Relaxed crystal structures

TlSb (F-43m), relaxed in r2SCAN+rVV10:
{"group": "F-43m", "cell": {"a": 6.65}, "sites": [["Tl", "4a", 0, 0, 0], ["Sb", "4c", 0.25, 0.25, 0.25]]}

NaHgSb (F-43m), relaxed in r2SCAN+rVV10:
{"group": "F-43m", "cell": {"a": 6.819}, "sites": [["Na", "4b", 0.5, 0.5, 0.5], ["Hg", "4c", 0.25, 0.25, 0.25], ["Sb", "4a", 0, 0, 0]]}

CaAuSb (F-43m), relaxed in r2SCAN+rVV10:
{"group": "F-43m", "cell": {"a": 6.731}, "sites": [["Ca", "4b", 0.5, 0.5, 0.5], ["Au", "4c", 0.25, 0.25, 0.25], ["Sb", "4a", 0, 0, 0]]}

MgAuSb (F-43m), relaxed in r2SCAN+rVV10:
{"group": "F-43m", "cell": {"a": 6.451}, "sites": [["Mg", "4b", 0.5, 0.5, 0.5], ["Au", "4c", 0.25, 0.25, 0.25], ["Sb", "4a", 0, 0, 0]]}

SrAuSb (F-43m), relaxed in r2SCAN+rVV10:
{"group": "F-43m", "cell": {"a": 6.972}, "sites": [["Sr", "4b", 0.5, 0.5, 0.5], ["Au", "4c", 0.25, 0.25, 0.25], ["Sb", "4a", 0, 0, 0]]}

CaAuSb (P63mc), relaxed in r2SCAN+rVV10:
{"group": "P6_3mc", "cell": {"a": 4.645, "c": 7.827}, "sites": [["Ca", "2a", 0, 0, 0], ["Au", "2b", "1/3", "2/3", 0.2054], ["Sb", "2b", "1/3", "2/3", 0.7746]]}

NaHgSb (P63mc), relaxed in r2SCAN:
{"group": "P6_3mc", "cell": {"a": 4.818, "c": 7.811}, "sites": [["Na", "2a", 0, 0, 0], ["Hg", "2b", "1/3", "2/3", 0.1796], ["Sb", "2b", "1/3", "2/3", 0.7891]]}

SrAuSb (P-6m2), relaxed in r2SCAN+rVV10:
{"group": "P-6m2", "cell": {"a": 4.655, "c": 4.499}, "sites": [["Sr", "1a", 0, 0, 0], ["Au", "1d", "1/3", "2/3", 0.5], ["Sb", "1f", "2/3", "1/3", 0.5]]}

SrAuSb (I41md), relaxed in r2SCAN+rVV10:
{"group": "I4_1md", "cell": {"a": 4.571, "c": 16.269}, "sites": [["Sr", "4a", 0, 0, 0], ["Au", "4a", 0, 0, 0.5812], ["Sb", "4a", 0, 0, 0.4159]]}
